Relaxed surfaces of TiC2O6 (P-3)

Miller indices refer to the conventional cell with roughly a = 4.8 Å, c = 5.0 Å. A slab's termination, or an adsorbate's site, needn't be the most stable one. Unless it was free, the lattice is the bulk crystal's, which may come from another functional.

A (0001) slab (6 C, 18 O and 3 Ti atoms), relaxed in r2SCAN+rVV10:
27
Lattice="4.7441 0 0 -2.372 4.1085 0 0 0 26.5566" pbc="T T F"
O 0.433 1.536 7.338
C 0 2.739 7.349
O -1.259 2.966 7.338
O 0.826 3.715 7.338
Ti 0 0 8.453
O 1.555 0.385 9.561
O 3.633 1.155 9.561
C 2.372 1.369 9.556
O 1.928 2.569 9.561
O 0.444 1.539 12.17
C 0 2.739 12.175
O -1.261 2.954 12.17
O 0.817 3.723 12.17
Ti 0 0 13.278
O 1.555 0.385 14.387
O 3.633 1.154 14.387
C 2.372 1.369 14.382
O 1.928 2.569 14.387
O 0.444 1.539 16.995
C 0 2.739 17
O -1.261 2.954 16.995
O 0.817 3.724 16.995
Ti 0 0 18.104
O 1.546 0.393 19.218
O 3.631 1.143 19.218
C 2.372 1.369 19.208
O 1.939 2.573 19.218

A (0001) slab (10 C, 30 O and 5 Ti atoms), relaxed in r2SCAN+rVV10 with the first 17 atoms held:
45
Lattice="4.7441 0 0 -2.372 4.1085 0 0 0 36.1966" pbc="T T F"
O 1.555 0.385 14.387
O 3.633 1.154 14.387
C 2.372 1.369 14.382
O 1.928 2.569 14.387
O 0.444 1.539 16.99
C 0 2.739 16.995
O -1.261 2.954 16.99
O 0.817 3.723 16.99
Ti 0 0 18.098
O 1.555 0.385 19.207
O 3.633 1.154 19.207
C 2.372 1.369 19.202
O 1.928 2.569 19.207
O 0.444 1.539 21.81
C 0 2.739 21.815
O -1.261 2.954 21.81
O 0.817 3.723 21.81
O 0.433 1.536 7.338
C 0 2.739 7.349
O -1.259 2.966 7.338
O 0.826 3.715 7.338
Ti 0 0 8.453
O 1.555 0.385 9.561
O 3.633 1.155 9.561
C 2.372 1.369 9.556
O 1.928 2.569 9.561
O 0.444 1.539 12.17
C 0 2.739 12.175
O -1.261 2.954 12.17
O 0.817 3.723 12.17
Ti 0 0 13.278
Ti 0 0 22.918
O 1.555 0.385 24.027
O 3.633 1.154 24.027
C 2.372 1.369 24.022
O 1.928 2.569 24.027
O 0.444 1.539 26.635
C 0 2.739 26.64
O -1.261 2.954 26.635
O 0.817 3.724 26.635
Ti 0 0 27.744
C 2.372 1.369 28.848
O 1.546 0.393 28.858
O 3.631 1.143 28.858
O 1.939 2.573 28.858
